Relaxed surfaces of Rh4Zn3Al (I4/mmm)

Miller indices refer to the conventional cell with roughly a = 4.2 Å, c = 11.9 Å. A slab's termination, or an adsorbate's site, needn't be the most stable one. Unless it was free, the lattice is the bulk crystal's, which may come from another functional.

A (100) slab with S added as an adsorbate (Al10Rh40SZn30), relaxed in r2SCAN with the first 48 atoms held:
81
Lattice="8.4277 0 0 0 11.9353 0 0 0 22.7677" pbc="T T F"
Zn 0 0 5.84
Zn 4.214 0 5.84
Zn 0 2.966 5.874
Zn 4.214 2.966 5.874
Zn 0 8.97 5.874
Zn 4.214 8.97 5.874
Rh 2.107 1.465 6.011
Rh 6.321 1.465 6.011
Rh 2.107 4.492 5.97
Rh 6.321 4.492 5.97
Al 0 5.968 5.978
Al 4.214 5.968 5.978
Rh 2.107 7.443 5.97
Rh 6.321 7.443 5.97
Rh 2.107 10.47 6.011
Rh 6.321 10.47 6.011
Al 2.107 0 8.043
Al 6.321 0 8.043
Rh 0 1.471 8.02
Rh 4.214 1.471 8.02
Zn 2.107 2.995 8.033
Zn 6.321 2.995 8.033
Rh 0 4.483 8.044
Rh 4.214 4.483 8.044
Zn 2.107 5.968 8.036
Zn 6.321 5.968 8.036
Rh 0 7.452 8.044
Rh 4.214 7.452 8.044
Zn 2.107 8.94 8.033
Zn 6.321 8.94 8.033
Rh 0 10.464 8.02
Rh 4.214 10.464 8.02
Zn 0 0 10.134
Zn 4.214 0 10.134
Rh 2.107 1.474 10.134
Rh 6.321 1.474 10.134
Zn 0 2.953 10.134
Zn 4.214 2.953 10.134
Rh 2.107 4.485 10.134
Rh 6.321 4.485 10.134
Al 0 5.968 10.134
Al 4.214 5.968 10.134
Rh 2.107 7.45 10.134
Rh 6.321 7.45 10.134
Zn 0 8.982 10.134
Zn 4.214 8.982 10.134
Rh 2.107 10.461 10.134
Rh 6.321 10.461 10.134
Al 2.109 -0.001 12.236
Al 6.322 -0.001 12.234
Zn 2.104 3.01 12.216
Zn 6.321 2.994 12.227
Rh 4.216 4.488 12.215
Rh 8.422 4.491 12.212
Zn 2.106 5.968 12.233
Zn 6.318 5.968 12.222
Rh 4.216 7.447 12.215
Rh 8.422 7.445 12.212
Zn 2.104 8.926 12.216
Zn 6.32 8.941 12.227
Rh 0.026 1.47 12.272
Rh 4.186 1.475 12.265
Rh 0.025 10.465 12.272
Rh 4.186 10.46 12.265
Rh 2.104 1.519 14.346
Rh 6.304 1.485 14.251
Rh 2.1 4.481 14.291
Rh 6.312 4.508 14.286
Al 0.004 5.968 14.291
Al 4.195 5.968 14.291
Rh 6.312 7.427 14.287
Rh 2.099 7.454 14.291
Rh 2.104 10.417 14.346
Rh 6.304 10.45 14.251
Zn 4.244 0 14.441
Zn 4.226 2.998 14.401
Zn 8.396 3.003 14.39
Zn 4.226 8.938 14.401
Zn 8.396 8.932 14.39
Zn 8.363 0 14.457
S 1.937 0.001 15.974
